Relaxed crystal structures

InAlP2 (P41212), relaxed in r2SCAN+rVV10:
{"group": "P4_12_12", "cell": {"a": 6.881, "c": 8.062}, "sites": [["Al", "4a", 0.1755, 0.1755, 0], ["In", "4a", 0.8239, 0.8239, 0], ["P", "8b", 0.1981, 0.8294, 0.0135]]}

MgIn2SiP4 (Pc), relaxed in r2SCAN+rVV10:
{"group": "Pn", "cell": {"a": 7.981, "b": 6.99, "c": 6.61, "beta": 89.85}, "sites": [["Si", "2a", 0.125, 0.8299, 0], ["Mg", "2a", 0.3726, 0.3301, 0.0026], ["In", "2a", 0.6256, 0.8489, 0], ["In", "2a", 0.8779, 0.3255, 0.0025], ["P", "2a", 0.1219, 0.8207, 0.3405], ["P", "2a", 0.6292, 0.8681, 0.387], ["P", "2a", 0.3962, 0.326, 0.3842], ["P", "2a", 0.855, 0.3252, 0.3885]]}

CaInPTe (P63mc), relaxed in r2SCAN+rVV10:
{"group": "P6_3mc", "cell": {"a": 4.219, "c": 14.724}, "sites": [["P", "2b", "1/3", "2/3", 0], ["In", "2a", 0, 0, 0.0703], ["Te", "2a", 0, 0, 0.2546], ["Ca", "2b", "1/3", "2/3", 0.3743]]}

InAlP2 (Pmc21), relaxed in r2SCAN+rVV10:
{"group": "Pmc2_1", "cell": {"a": 3.993, "b": 6.935, "c": 6.583}, "sites": [["Al", "2a", 0, 0.3369, 0], ["In", "2b", 0.5, 0.8283, 0.0028], ["P", "2a", 0, 0.3499, 0.3601], ["P", "2b", 0.5, 0.82, 0.3903]]}
